Relaxed structures from a DFT study of an adlayer of NH on Al/Rh-terminated RhAl(110)

They can include metastable forms and reference structures, such as a clean host or a free molecule. Learned potentials proposed many of the starting structures, and made any amorphous part.

A slab (Al32H9N9Rh32), relaxed in rev-vdW-DF2 with the first 32 atoms held:
82
Lattice="10.3569 0 0 -3.4523 9.7646 0 0 0 22.5" pbc="T T F"
Rh 0.863 1.221 6
Al 3.452 1.221 6
Rh 6.042 1.221 6
Al 8.631 1.221 6
Al 0 3.662 6
Rh 2.589 3.662 6
Al 5.178 3.662 6
Rh 7.768 3.662 6
Rh -0.863 6.103 6
Al 1.726 6.103 6
Rh 4.315 6.103 6
Al 6.905 6.103 6
Al -1.726 8.544 6
Rh 0.863 8.544 6
Al 3.452 8.544 6
Rh 6.042 8.544 6
Al 0 0 8.114
Rh 2.589 0 8.114
Al 5.178 0 8.114
Rh 7.768 0 8.114
Rh -0.863 2.441 8.114
Al 1.726 2.441 8.114
Rh 4.315 2.441 8.114
Al 6.905 2.441 8.114
Al -1.726 4.882 8.114
Rh 0.863 4.882 8.114
Al 3.452 4.882 8.114
Rh 6.042 4.882 8.114
Rh -2.589 7.324 8.114
Al 0 7.324 8.114
Rh 2.589 7.324 8.114
Al 5.179 7.324 8.114
Rh 0.882 1.208 10.182
Al 3.461 1.232 10.2
Rh 6.062 1.208 10.195
Al 8.623 1.238 10.241
Rh 2.589 3.665 10.205
Al 5.172 3.672 10.206
Rh 7.794 3.656 10.213
Rh -0.87 6.092 10.194
Al 1.731 6.09 10.244
Rh 4.286 6.144 10.2
Al 6.888 6.085 10.222
Al -1.728 8.53 10.226
Rh 0.853 8.548 10.169
Rh 6.054 8.529 10.181
Al 3.45 8.555 10.242
Al 0.003 3.654 10.259
Rh 2.644 0.013 12.176
Rh -0.778 2.351 12.215
Rh 4.351 2.444 12.153
Rh 0.839 4.906 12.21
Rh 5.956 4.855 12.181
Rh 7.741 7.273 12.191
Rh 2.491 7.399 12.199
Rh 4.407 9.73 12.188
Al 5.334 0.103 12.443
Al -0.063 7.304 12.361
Al -3.347 9.73 12.356
Al 1.866 2.561 12.457
Al 8.502 4.672 12.571
Al 5.046 7.186 12.57
N 1.027 1.194 13.422
N -1.016 6.103 13.436
N 6.02 8.548 13.398
N 0.861 8.58 13.377
Al 3.853 4.877 13.628
N 5.6 1.462 13.72
Al 6.561 3.015 13.746
N 2.241 3.967 13.671
N 8.392 3.192 13.796
N 3.69 6.704 13.804
H 1.029 1.149 14.447
N 5.516 4.414 14.411
H 0.871 8.54 14.402
H 6.012 8.633 14.42
H 5.004 1.303 14.543
H -1.015 6.174 14.46
H 1.805 3.836 14.593
H 3.463 7.236 14.648
H 8.948 3.154 14.656
H 5.96 5.176 14.934

A slab (Al32H9N9Rh32), relaxed in rev-vdW-DF2 with the first 32 atoms held:
82
Lattice="10.3569 0 0 -3.4523 9.7646 0 0 0 22.5" pbc="T T F"
Rh 0.863 1.221 6
Al 3.452 1.221 6
Rh 6.042 1.221 6
Al 8.631 1.221 6
Al 0 3.662 6
Rh 2.589 3.662 6
Al 5.178 3.662 6
Rh 7.768 3.662 6
Rh -0.863 6.103 6
Al 1.726 6.103 6
Rh 4.315 6.103 6
Al 6.905 6.103 6
Al -1.726 8.544 6
Rh 0.863 8.544 6
Al 3.452 8.544 6
Rh 6.042 8.544 6
Al 0 0 8.114
Rh 2.589 0 8.114
Al 5.178 0 8.114
Rh 7.768 0 8.114
Rh -0.863 2.441 8.114
Al 1.726 2.441 8.114
Rh 4.315 2.441 8.114
Al 6.905 2.441 8.114
Al -1.726 4.882 8.114
Rh 0.863 4.882 8.114
Al 3.452 4.882 8.114
Rh 6.042 4.882 8.114
Rh -2.589 7.324 8.114
Al 0 7.324 8.114
Rh 2.589 7.324 8.114
Al 5.179 7.324 8.114
Rh 0.892 1.189 10.241
Al 3.474 1.205 10.22
Rh 6.067 1.216 10.165
Al 8.648 1.257 10.219
Rh 2.628 3.646 10.242
Al -0.005 3.666 10.172
Al 5.193 3.663 10.207
Rh 7.727 3.673 10.243
Rh -0.887 6.138 10.243
Al 1.697 6.075 10.219
Rh 4.299 6.111 10.18
Al 6.913 6.097 10.246
Al -1.722 8.53 10.207
Rh 0.876 8.521 10.165
Al 3.449 8.547 10.214
Rh 6.029 8.557 10.18
Rh 7.788 0.066 12.181
Rh 4.443 2.385 12.163
Rh -0.761 2.523 12.201
Rh 0.82 4.759 12.202
Rh 5.908 4.947 12.205
Rh 2.534 7.282 12.18
Rh 7.663 7.428 12.205
Rh -0.768 9.664 12.163
Al 5.092 7.385 12.347
Al 1.785 9.723 12.314
Al 0.053 0.166 12.526
Al 3.313 4.776 12.527
Al 1.856 2.35 12.662
Al 7.098 2.644 12.69
Al -0.127 7.073 12.688
N 6.102 1.225 13.39
N -0.74 4.184 13.419
N 4.19 6.155 13.417
N 0.879 8.485 13.39
N 5.953 8.643 13.417
N 1.372 0.842 13.644
N 3.117 3.308 13.645
Al 8.124 5.24 13.564
N 6.827 4.034 13.967
N -1.527 6.864 13.967
H -0.354 3.911 14.334
H 6.026 1.16 14.413
H 4.221 6.182 14.441
H 0.916 8.577 14.413
H 5.94 8.605 14.441
H 1.597 0.64 14.621
H 3.382 3.163 14.622
H 6.072 4.002 14.651
H -1.747 7.587 14.651

A slab (Al32H9N9Rh32), relaxed in rev-vdW-DF2 with the first 32 atoms held:
82
Lattice="10.3569 0 0 -3.4523 9.7646 0 0 0 22.5" pbc="T T F"
Rh 0.863 1.221 6
Al 3.452 1.221 6
Rh 6.042 1.221 6
Al 8.631 1.221 6
Al 0 3.662 6
Rh 2.589 3.662 6
Al 5.178 3.662 6
Rh 7.768 3.662 6
Rh -0.863 6.103 6
Al 1.726 6.103 6
Rh 4.315 6.103 6
Al 6.905 6.103 6
Al -1.726 8.544 6
Rh 0.863 8.544 6
Al 3.452 8.544 6
Rh 6.042 8.544 6
Al 0 0 8.114
Rh 2.589 0 8.114
Al 5.178 0 8.114
Rh 7.768 0 8.114
Rh -0.863 2.441 8.114
Al 1.726 2.441 8.114
Rh 4.315 2.441 8.114
Al 6.905 2.441 8.114
Al -1.726 4.882 8.114
Rh 0.863 4.882 8.114
Al 3.452 4.882 8.114
Rh 6.042 4.882 8.114
Rh -2.589 7.324 8.114
Al 0 7.324 8.114
Rh 2.589 7.324 8.114
Al 5.179 7.324 8.114
Rh 0.887 1.216 10.166
Rh 6.069 1.19 10.241
Al 8.651 1.206 10.221
Al 3.468 1.257 10.219
Rh 7.806 3.646 10.241
Al 0.015 3.663 10.207
Rh 2.547 3.674 10.244
Al 5.173 3.666 10.172
Rh -0.88 6.111 10.18
Al 1.734 6.098 10.247
Rh 4.29 6.139 10.243
Al 6.876 6.076 10.219
Al -1.731 8.547 10.214
Al 3.456 8.53 10.207
Rh 6.054 8.523 10.166
Rh 0.849 8.558 10.18
Rh 2.607 0.068 12.181
Rh -0.737 2.387 12.164
Rh 4.416 2.524 12.201
Rh 5.998 4.76 12.201
Rh 0.729 4.948 12.205
Rh 7.71 7.285 12.181
Rh 2.483 7.429 12.205
Rh 4.408 9.665 12.164
Al -0.088 7.387 12.349
Al -3.396 9.724 12.315
Al 5.23 0.166 12.526
Al 8.492 4.779 12.526
Al 7.033 2.352 12.661
Al 1.918 2.645 12.69
Al 5.051 7.076 12.689
N 0.917 1.229 13.391
N 4.44 4.184 13.42
N -0.996 6.161 13.417
N 6.053 8.49 13.392
N 0.766 8.65 13.419
N 6.549 0.843 13.643
N 8.294 3.31 13.644
Al 2.947 5.241 13.562
N 1.65 4.036 13.966
N 3.651 6.865 13.965
H 4.826 3.912 14.336
H 0.839 1.168 14.414
H -0.971 6.188 14.442
H 0.749 8.616 14.444
H 6.086 8.584 14.415
H 6.771 0.643 14.621
H 8.559 3.169 14.622
H 0.894 4.005 14.65
H 3.43 7.588 14.65

A slab (Al32H9N9Rh32), relaxed in rev-vdW-DF2 with the first 32 atoms held:
82
Lattice="10.3569 0 0 -3.4523 9.7646 0 0 0 22.5" pbc="T T F"
Rh 0.863 1.221 6
Al 3.452 1.221 6
Rh 6.042 1.221 6
Al 8.631 1.221 6
Al 0 3.662 6
Rh 2.589 3.662 6
Al 5.178 3.662 6
Rh 7.768 3.662 6
Rh -0.863 6.103 6
Al 1.726 6.103 6
Rh 4.315 6.103 6
Al 6.905 6.103 6
Al -1.726 8.544 6
Rh 0.863 8.544 6
Al 3.452 8.544 6
Rh 6.042 8.544 6
Al 0 0 8.114
Rh 2.589 0 8.114
Al 5.178 0 8.114
Rh 7.768 0 8.114
Rh -0.863 2.441 8.114
Al 1.726 2.441 8.114
Rh 4.315 2.441 8.114
Al 6.905 2.441 8.114
Al -1.726 4.882 8.114
Rh 0.863 4.882 8.114
Al 3.452 4.882 8.114
Rh 6.042 4.882 8.114
Rh -2.589 7.324 8.114
Al 0 7.324 8.114
Rh 2.589 7.324 8.114
Al 5.179 7.324 8.114
Rh 0.888 1.216 10.166
Rh 6.07 1.189 10.241
Al 8.652 1.206 10.221
Al 3.469 1.257 10.219
Rh 7.807 3.645 10.241
Al 0.015 3.663 10.207
Rh 2.548 3.674 10.244
Al 5.173 3.665 10.172
Rh -0.88 6.111 10.18
Al 1.734 6.098 10.247
Rh 4.29 6.138 10.243
Al 6.876 6.075 10.219
Al -1.73 8.547 10.214
Al 3.456 8.53 10.207
Rh 6.054 8.522 10.166
Rh 0.85 8.557 10.18
Rh 2.608 0.067 12.181
Rh -0.736 2.386 12.164
Rh 4.417 2.524 12.201
Rh 5.997 4.759 12.202
Rh 0.73 4.948 12.205
Rh 7.711 7.284 12.181
Rh 2.483 7.428 12.205
Rh 4.409 9.664 12.164
Al -0.087 7.385 12.349
Al -3.394 9.724 12.314
Al 5.231 0.165 12.525
Al 8.493 4.778 12.525
Al 7.034 2.35 12.658
Al 1.92 2.644 12.691
Al 5.051 7.074 12.69
N 0.921 1.226 13.391
N 4.44 4.184 13.421
N -0.992 6.158 13.418
N 6.055 8.488 13.391
N 0.768 8.648 13.418
N 6.548 0.843 13.643
N 8.292 3.309 13.643
Al 2.947 5.24 13.566
N 1.648 4.035 13.966
N 3.65 6.866 13.966
H 4.829 3.908 14.335
H 0.844 1.162 14.413
H -0.964 6.183 14.443
H 0.754 8.612 14.442
H 6.09 8.581 14.413
H 6.769 0.642 14.621
H 8.555 3.169 14.621
H 0.893 4.001 14.651
H 3.431 7.589 14.651

A slab (Al32H10N10Rh32), relaxed in rev-vdW-DF2 with the first 32 atoms held:
84
Lattice="10.3569 0 0 -3.4523 9.7646 0 0 0 22.5" pbc="T T F"
Rh 0.863 1.221 6
Al 3.452 1.221 6
Rh 6.042 1.221 6
Al 8.631 1.221 6
Al 0 3.662 6
Rh 2.589 3.662 6
Al 5.178 3.662 6
Rh 7.768 3.662 6
Rh -0.863 6.103 6
Al 1.726 6.103 6
Rh 4.315 6.103 6
Al 6.905 6.103 6
Al -1.726 8.544 6
Rh 0.863 8.544 6
Al 3.452 8.544 6
Rh 6.042 8.544 6
Al 0 0 8.114
Rh 2.589 0 8.114
Al 5.178 0 8.114
Rh 7.768 0 8.114
Rh -0.863 2.441 8.114
Al 1.726 2.441 8.114
Rh 4.315 2.441 8.114
Al 6.905 2.441 8.114
Al -1.726 4.882 8.114
Rh 0.863 4.882 8.114
Al 3.452 4.882 8.114
Rh 6.042 4.882 8.114
Rh -2.589 7.324 8.114
Al 0 7.324 8.114
Rh 2.589 7.324 8.114
Al 5.179 7.324 8.114
Rh 0.865 8.543 10.142
Al 3.473 1.23 10.201
Al 8.623 1.242 10.188
Al -0.023 3.662 10.187
Rh 2.606 3.682 10.174
Al 5.199 3.654 10.226
Rh 7.774 3.657 10.163
Al 1.697 6.098 10.22
Rh 4.296 6.117 10.245
Al 6.918 6.086 10.226
Al -1.728 8.521 10.201
Rh 6.028 8.522 10.174
Al 3.447 8.573 10.22
Rh 0.873 1.214 10.253
Rh 6.035 1.23 10.254
Rh -0.874 6.106 10.254
Rh -0.735 9.674 12.126
Rh 7.892 0.075 12.195
Rh 4.235 2.515 12.196
Rh 0.833 4.739 12.195
Rh 6.033 4.889 12.202
Rh 2.473 7.406 12.16
Rh 7.672 7.375 12.196
Rh -0.849 2.431 12.307
Al 0.147 0.058 12.496
Al 1.72 2.283 12.496
Al 3.455 5.011 12.524
Al 5.059 7.277 12.524
Al 5.38 0.19 12.589
Al -0.111 7.07 12.588
N 0.868 8.541 13.266
N 2.571 3.651 13.43
N 6.045 8.565 13.43
N 7.955 1.723 13.469
N -0.699 4.131 13.469
N 1.396 0.843 13.632
Al 6.432 2.751 13.612
Al 8.181 5.225 13.611
N 3.792 6.473 13.642
N 5.139 1.512 13.926
N -1.438 6.857 13.926
N 6.706 4.413 14.346
H 0.853 8.551 14.296
H 8.346 1.422 14.373
H -0.285 3.865 14.373
H 2.593 3.621 14.457
H 6.081 8.554 14.457
H 1.62 0.685 14.616
H 4.384 1.475 14.611
H 3.518 6.668 14.607
H -1.654 7.581 14.611
H 5.992 4.918 14.873

A slab (Al32H10N10Rh32), relaxed in rev-vdW-DF2 with the first 32 atoms held:
84
Lattice="10.3569 0 0 -3.4523 9.7646 0 0 0 22.5" pbc="T T F"
Rh 0.863 1.221 6
Al 3.452 1.221 6
Rh 6.042 1.221 6
Al 8.631 1.221 6
Al 0 3.662 6
Rh 2.589 3.662 6
Al 5.178 3.662 6
Rh 7.768 3.662 6
Rh -0.863 6.103 6
Al 1.726 6.103 6
Rh 4.315 6.103 6
Al 6.905 6.103 6
Al -1.726 8.544 6
Rh 0.863 8.544 6
Al 3.452 8.544 6
Rh 6.042 8.544 6
Al 0 0 8.114
Rh 2.589 0 8.114
Al 5.178 0 8.114
Rh 7.768 0 8.114
Rh -0.863 2.441 8.114
Al 1.726 2.441 8.114
Rh 4.315 2.441 8.114
Al 6.905 2.441 8.114
Al -1.726 4.882 8.114
Rh 0.863 4.882 8.114
Al 3.452 4.882 8.114
Rh 6.042 4.882 8.114
Rh -2.589 7.324 8.114
Al 0 7.324 8.114
Rh 2.589 7.324 8.114
Al 5.179 7.324 8.114
Rh 0.877 1.197 10.249
Al 3.462 1.242 10.246
Rh 6.056 1.197 10.25
Al 8.64 1.242 10.247
Al -0.007 3.65 10.158
Rh 2.604 3.66 10.223
Al 5.171 3.65 10.158
Rh 7.782 3.66 10.223
Rh -0.878 6.125 10.208
Al 1.728 6.095 10.187
Rh 4.301 6.125 10.208
Al 6.906 6.095 10.187
Rh 0.868 8.547 10.156
Rh 6.046 8.547 10.156
Al -1.729 8.551 10.208
Al 3.449 8.551 10.208
Rh 0.798 4.838 12.135
Rh 5.977 4.838 12.135
Rh 2.503 7.335 12.153
Rh 7.681 7.335 12.153
Rh -0.708 9.666 12.191
Rh 4.471 9.667 12.191
Rh -0.738 2.517 12.251
Rh 4.44 2.517 12.251
Al -0.102 7.158 12.44
Al 5.077 7.159 12.439
Al 0.201 0.172 12.633
Al 5.379 0.172 12.635
Al 3.213 4.785 12.845
Al 8.393 4.785 12.847
N 0.894 3.169 13.273
N 6.072 3.17 13.274
N 0.908 8.493 13.316
N 6.087 8.494 13.315
Al 2.307 2.033 13.507
Al 7.486 2.034 13.508
N 3.869 6.349 13.618
N -1.31 6.351 13.619
N 1.528 0.453 13.972
N 6.707 0.454 13.973
N 3.439 3.349 14.068
N 8.618 3.349 14.069
H 0.597 3.502 14.202
H 5.774 3.501 14.202
H 0.871 8.454 14.343
H 6.05 8.456 14.342
H -1.45 6.574 14.61
H 3.73 6.572 14.609
H -1.692 9.516 14.675
H 3.486 9.518 14.678
H -1.055 3.336 14.826
H 4.124 3.336 14.825

A slab (Al32H12N12Rh32), relaxed in rev-vdW-DF2 with the first 32 atoms held:
88
Lattice="10.3569 0 0 -3.4523 9.7646 0 0 0 22.5" pbc="T T F"
Rh 0.863 1.221 6
Al 3.452 1.221 6
Rh 6.042 1.221 6
Al 8.631 1.221 6
Al 0 3.662 6
Rh 2.589 3.662 6
Al 5.178 3.662 6
Rh 7.768 3.662 6
Rh -0.863 6.103 6
Al 1.726 6.103 6
Rh 4.315 6.103 6
Al 6.905 6.103 6
Al -1.726 8.544 6
Rh 0.863 8.544 6
Al 3.452 8.544 6
Rh 6.042 8.544 6
Al 0 0 8.114
Rh 2.589 0 8.114
Al 5.178 0 8.114
Rh 7.768 0 8.114
Rh -0.863 2.441 8.114
Al 1.726 2.441 8.114
Rh 4.315 2.441 8.114
Al 6.905 2.441 8.114
Al -1.726 4.882 8.114
Rh 0.863 4.882 8.114
Al 3.452 4.882 8.114
Rh 6.042 4.882 8.114
Rh -2.589 7.324 8.114
Al 0 7.324 8.114
Rh 2.589 7.324 8.114
Al 5.179 7.324 8.114
Al 8.577 1.187 10.132
Al 1.74 6.165 10.132
Rh 0.874 1.232 10.174
Al 3.469 1.208 10.245
Rh 6.013 1.237 10.234
Rh 2.582 3.648 10.174
Al 5.199 3.636 10.222
Rh 4.328 6.115 10.206
Al 6.948 6.073 10.18
Al -1.695 8.533 10.222
Rh 6.034 8.528 10.206
Rh 0.838 8.566 10.234
Al 3.411 8.573 10.153
Rh 7.795 3.635 10.274
Al -0.019 3.675 10.25
Rh -0.829 6.087 10.275
Rh 2.513 0.06 12.238
Rh 9.364 2.074 12.206
Rh 4.234 2.493 12.238
Rh 6.063 4.896 12.161
Rh 1.166 5.127 12.206
Rh 7.761 7.299 12.161
Rh 2.667 7.404 12.274
Rh 4.265 9.665 12.274
Al 1.49 2.608 12.407
Al 3.592 4.958 12.394
Al 6.88 9.609 12.394
Al 5.207 7.303 12.551
Al 8.614 4.894 12.793
N -0.237 3.829 13.081
Al 6.567 2.614 13.345
Al -0.276 7.583 13.344
N 0.917 1.134 13.378
N 2.688 3.641 13.378
Al 4.722 0.323 13.519
N 7.969 1.462 13.538
N 1.278 6.647 13.538
N 2.777 9.022 13.489
N 4.691 5.851 13.583
N 6.404 8.274 13.583
N 7.207 4.224 13.835
N -1.58 6.444 13.835
H -0.116 3.744 14.102
N 5.1 1.958 14.218
N -0.145 9.185 14.218
H 0.919 1.063 14.404
H 2.755 3.663 14.404
H 3.138 8.767 14.419
H 8.309 1.176 14.463
H 1.661 6.422 14.464
H 6.866 4.78 14.619
H 4.92 5.648 14.56
H -2.219 6.58 14.619
H 6.672 8.128 14.559
H 4.508 2.472 14.868
H -0.828 9.571 14.869

A slab (Al32H12N12Rh32), relaxed in rev-vdW-DF2 with the first 32 atoms held:
88
Lattice="10.3569 0 0 -3.4523 9.7646 0 0 0 22.5" pbc="T T F"
Rh 0.863 1.221 6
Al 3.452 1.221 6
Rh 6.042 1.221 6
Al 8.631 1.221 6
Al 0 3.662 6
Rh 2.589 3.662 6
Al 5.178 3.662 6
Rh 7.768 3.662 6
Rh -0.863 6.103 6
Al 1.726 6.103 6
Rh 4.315 6.103 6
Al 6.905 6.103 6
Al -1.726 8.544 6
Rh 0.863 8.544 6
Al 3.452 8.544 6
Rh 6.042 8.544 6
Al 0 0 8.114
Rh 2.589 0 8.114
Al 5.178 0 8.114
Rh 7.768 0 8.114
Rh -0.863 2.441 8.114
Al 1.726 2.441 8.114
Rh 4.315 2.441 8.114
Al 6.905 2.441 8.114
Al -1.726 4.882 8.114
Rh 0.863 4.882 8.114
Al 3.452 4.882 8.114
Rh 6.042 4.882 8.114
Rh -2.589 7.324 8.114
Al 0 7.324 8.114
Rh 2.589 7.324 8.114
Al 5.179 7.324 8.114
Rh 2.615 3.663 10.141
Al 6.94 6.169 10.142
Rh 0.809 1.229 10.202
Al 3.412 1.163 10.156
Al 8.592 1.175 10.242
Al -0.013 3.649 10.192
Rh 7.737 3.637 10.155
Al 5.175 3.655 10.24
Rh -0.832 6.124 10.223
Al 1.784 6.121 10.186
Rh 0.895 8.534 10.242
Al -1.741 8.557 10.168
Rh 6.017 8.554 10.224
Rh 5.998 1.221 10.318
Rh 4.377 6.075 10.276
Al 3.475 8.542 10.261
Rh 0.976 4.844 12.088
Rh 9.344 2.494 12.163
Rh 6.445 5.092 12.218
Rh 2.646 7.276 12.2
Rh 3.859 2.252 12.258
Rh -2.452 7.386 12.313
Rh -0.986 9.709 12.285
Rh 4.281 9.757 12.303
Al 1.37 2.256 12.521
Al 6.604 2.538 12.534
Al 3.696 4.865 12.536
Al -1.446 5.027 12.454
Al 0.127 7.345 12.671
N 5.142 3.704 13.122
Al 5.074 0.089 13.212
N 2.377 3.676 13.227
N 7.92 3.681 13.299
Al 4.976 7.438 13.37
Al 9.933 0.261 13.56
N -0.253 5.781 13.642
N 6.567 6.563 13.603
N -2.363 8.971 13.563
N 6.528 1.093 13.688
N 1.468 8.116 13.733
N 3.535 0.888 13.784
N 3.664 6.243 13.793
N 0.153 1.934 13.941
H 5.154 3.734 14.154
H 2.348 3.674 14.257
H 7.981 3.708 14.327
N 5.123 9.036 14.262
H 6.955 6.329 14.524
H -1.969 8.72 14.479
H 6.985 1.141 14.6
H 3.013 1.206 14.604
H 0.034 5.558 14.598
H 3.034 6.249 14.597
H 1.75 7.734 14.638
H -0.11 2.617 14.652
H 4.401 9.333 14.916

A slab (Al32H13N13Rh32), relaxed in rev-vdW-DF2 with the first 32 atoms held:
90
Lattice="10.3569 0 0 -3.4523 9.7646 0 0 0 22.5" pbc="T T F"
Rh 0.863 1.221 6
Al 3.452 1.221 6
Rh 6.042 1.221 6
Al 8.631 1.221 6
Al 0 3.662 6
Rh 2.589 3.662 6
Al 5.178 3.662 6
Rh 7.768 3.662 6
Rh -0.863 6.103 6
Al 1.726 6.103 6
Rh 4.315 6.103 6
Al 6.905 6.103 6
Al -1.726 8.544 6
Rh 0.863 8.544 6
Al 3.452 8.544 6
Rh 6.042 8.544 6
Al 0 0 8.114
Rh 2.589 0 8.114
Al 5.178 0 8.114
Rh 7.768 0 8.114
Rh -0.863 2.441 8.114
Al 1.726 2.441 8.114
Rh 4.315 2.441 8.114
Al 6.905 2.441 8.114
Al -1.726 4.882 8.114
Rh 0.863 4.882 8.114
Al 3.452 4.882 8.114
Rh 6.042 4.882 8.114
Rh -2.589 7.324 8.114
Al 0 7.324 8.114
Rh 2.589 7.324 8.114
Al 5.179 7.324 8.114
Al 3.455 1.219 10.145
Rh 0.849 1.214 10.21
Rh 6.053 1.23 10.209
Al 8.609 1.209 10.156
Al 5.183 3.643 10.191
Rh 2.59 3.677 10.21
Al 1.73 6.128 10.156
Rh 4.3 6.118 10.172
Al 6.935 6.082 10.184
Al -1.707 8.546 10.191
Rh 0.858 8.53 10.209
Al 3.411 8.573 10.152
Rh 6.022 8.553 10.172
Rh 7.785 3.647 10.266
Al 0.01 3.654 10.311
Rh -0.843 6.092 10.266
Rh 5.939 4.917 12.142
Rh 7.701 7.408 12.142
Rh 2.656 0.048 12.175
Rh 4.292 2.362 12.175
Rh 9.291 2.17 12.29
Rh 1.051 5.165 12.29
Al 5.184 7.32 12.327
Rh 2.645 7.397 12.264
Rh 4.265 9.688 12.264
Al 0.23 0.102 12.695
Al 3.433 4.631 12.694
Al 8.399 5.046 12.774
N 2.557 1.854 13.055
N -0.486 4.006 13.211
N 7.777 1.54 13.439
Al 6.412 2.734 13.412
N 4.495 5.978 13.432
N 1.141 6.802 13.439
Al -0.44 7.691 13.413
N 6.219 8.416 13.432
Al 1.093 2.889 13.457
N 2.827 8.986 13.529
Al 4.788 0.276 13.747
N 7.052 4.339 13.896
N -1.74 6.552 13.896
N 0.155 1.407 14.047
H 2.825 1.664 14.032
N 2.177 4.267 14.047
H -0.622 4.102 14.237
H 8.076 1.248 14.378
N 5.069 1.962 14.37
H 4.713 5.945 14.437
H 1.516 6.617 14.378
H 6.323 8.222 14.437
H 3.292 8.657 14.388
N -0.16 9.214 14.371
H 6.678 4.91 14.653
H 7.954 6.715 14.653
H 9.829 1.369 14.807
H 1.985 4.924 14.807
H 4.403 2.505 14.922
H -0.894 9.661 14.923

A slab (Al32H13N13Rh32), relaxed in rev-vdW-DF2 with the first 32 atoms held:
90
Lattice="10.3569 0 0 -3.4523 9.7646 0 0 0 22.5" pbc="T T F"
Rh 0.863 1.221 6
Al 3.452 1.221 6
Rh 6.042 1.221 6
Al 8.631 1.221 6
Al 0 3.662 6
Rh 2.589 3.662 6
Al 5.178 3.662 6
Rh 7.768 3.662 6
Rh -0.863 6.103 6
Al 1.726 6.103 6
Rh 4.315 6.103 6
Al 6.905 6.103 6
Al -1.726 8.544 6
Rh 0.863 8.544 6
Al 3.452 8.544 6
Rh 6.042 8.544 6
Al 0 0 8.114
Rh 2.589 0 8.114
Al 5.178 0 8.114
Rh 7.768 0 8.114
Rh -0.863 2.441 8.114
Al 1.726 2.441 8.114
Rh 4.315 2.441 8.114
Al 6.905 2.441 8.114
Al -1.726 4.882 8.114
Rh 0.863 4.882 8.114
Al 3.452 4.882 8.114
Rh 6.042 4.882 8.114
Rh -2.589 7.324 8.114
Al 0 7.324 8.114
Rh 2.589 7.324 8.114
Al 5.179 7.324 8.114
Al 5.176 3.664 10.145
Al 3.447 1.24 10.191
Rh 6.04 1.205 10.211
Al 0.022 3.673 10.155
Rh 2.577 3.653 10.21
Rh 7.782 3.668 10.211
Rh -0.844 6.094 10.173
Al 1.766 6.074 10.151
Rh 4.32 6.117 10.21
Al 6.885 6.101 10.192
Rh 0.878 8.529 10.173
Al 3.449 8.519 10.155
Al -1.756 8.565 10.184
Rh 0.846 1.236 10.266
Al 8.62 1.228 10.309
Rh 6.022 8.555 10.266
Rh -2.522 7.238 12.142
Rh -0.761 9.73 12.142
Rh 4.339 2.519 12.175
Rh 5.975 4.833 12.175
Rh -0.66 2.712 12.29
Rh 0.913 4.959 12.263
Al -0.005 7.327 12.33
Rh 2.534 7.251 12.264
Rh 4.128 9.483 12.29
Al 5.198 0.251 12.696
Al 8.4 4.779 12.697
Al -3.221 9.6 12.773
N 6.076 3.027 13.054
N 9.117 0.877 13.213
Al 2.219 2.148 13.412
N 0.853 3.342 13.438
N -1.042 6.231 13.433
Al 5.619 6.955 13.413
N 4.038 7.845 13.438
N 0.681 8.671 13.434
Al 7.538 1.993 13.461
N 2.351 5.661 13.529
Al 3.842 4.606 13.749
N 1.577 0.544 13.895
N 6.917 8.096 13.896
H 5.806 3.217 14.031
N 6.453 0.615 14.05
N 8.475 3.475 14.051
H 9.259 0.777 14.238
N 3.561 2.92 14.372
H 0.553 3.635 14.377
N 5.338 5.433 14.373
H 1.886 5.989 14.388
H -1.147 6.424 14.438
H 3.663 8.031 14.378
H 0.463 8.707 14.438
H -2.775 7.934 14.653
H -1.501 9.736 14.652
H -1.198 3.513 14.81
H 3.192 9.722 14.809
H 4.229 2.377 14.922
H 6.072 4.984 14.922

A slab (Al32H14N14Rh32), relaxed in rev-vdW-DF2 with the first 32 atoms held:
92
Lattice="10.3569 0 0 -3.4523 9.7646 0 0 0 22.5" pbc="T T F"
Rh 0.863 1.221 6
Al 3.452 1.221 6
Rh 6.042 1.221 6
Al 8.631 1.221 6
Al 0 3.662 6
Rh 2.589 3.662 6
Al 5.178 3.662 6
Rh 7.768 3.662 6
Rh -0.863 6.103 6
Al 1.726 6.103 6
Rh 4.315 6.103 6
Al 6.905 6.103 6
Al -1.726 8.544 6
Rh 0.863 8.544 6
Al 3.452 8.544 6
Rh 6.042 8.544 6
Al 0 0 8.114
Rh 2.589 0 8.114
Al 5.178 0 8.114
Rh 7.768 0 8.114
Rh -0.863 2.441 8.114
Al 1.726 2.441 8.114
Rh 4.315 2.441 8.114
Al 6.905 2.441 8.114
Al -1.726 4.882 8.114
Rh 0.863 4.882 8.114
Al 3.452 4.882 8.114
Rh 6.042 4.882 8.114
Rh -2.589 7.324 8.114
Al 0 7.324 8.114
Rh 2.589 7.324 8.114
Al 5.179 7.324 8.114
Al 3.47 1.235 10.145
Rh 0.872 1.224 10.204
Rh 6.043 1.218 10.237
Al 8.614 1.229 10.18
Al 0 3.643 10.248
Al 5.179 3.633 10.156
Rh 2.584 3.676 10.158
Rh 7.83 3.668 10.248
Al 1.736 6.148 10.17
Rh 4.324 6.099 10.224
Al 6.889 6.073 10.194
Rh 0.859 8.502 10.231
Al -1.71 8.56 10.218
Al 3.416 8.55 10.173
Rh 6.023 8.554 10.159
Rh -0.882 6.097 10.251
Rh 7.639 7.373 12.118
Rh 2.694 0.147 12.182
Rh 4.396 2.384 12.246
Rh 5.995 4.709 12.182
Rh 1.168 4.926 12.206
Rh 4.368 9.665 12.213
Rh 9.406 2.22 12.345
Rh 2.688 7.356 12.332
Al 0.257 0.072 12.625
Al 5.138 6.97 12.665
Al 8.454 4.934 12.795
Al -0.297 7.593 13.029
N 2.707 1.894 13.257
N -0.342 3.996 13.295
N 7.868 1.523 13.408
N 4.466 4.069 13.379
N 1.175 6.545 13.389
N 6.132 8.418 13.365
N 2.817 9.072 13.383
N -1.644 6.551 13.73
Al 4.853 0.385 13.881
Al 6.432 2.579 13.861
Al 1.235 2.879 13.901
Al 2.973 5.014 13.935
N 0.187 1.348 14.025
N 7.14 4.255 13.98
N 3.891 6.613 14.047
N -0.069 9.092 14.113
H 3.007 1.67 14.227
H 8.21 1.139 14.305
H 4.806 3.89 14.347
H -0.467 4.188 14.31
H 3.289 8.866 14.279
H 1.291 6.473 14.416
H 6.235 8.363 14.391
H -2.148 6.765 14.594
H 6.787 4.937 14.656
H 9.87 1.234 14.791
H 3.74 7.289 14.802
H -0.823 9.334 14.76
N 5.544 1.564 15.099
N 2.084 3.956 15.136
H 4.925 1.988 15.795
H 1.712 4.251 16.039
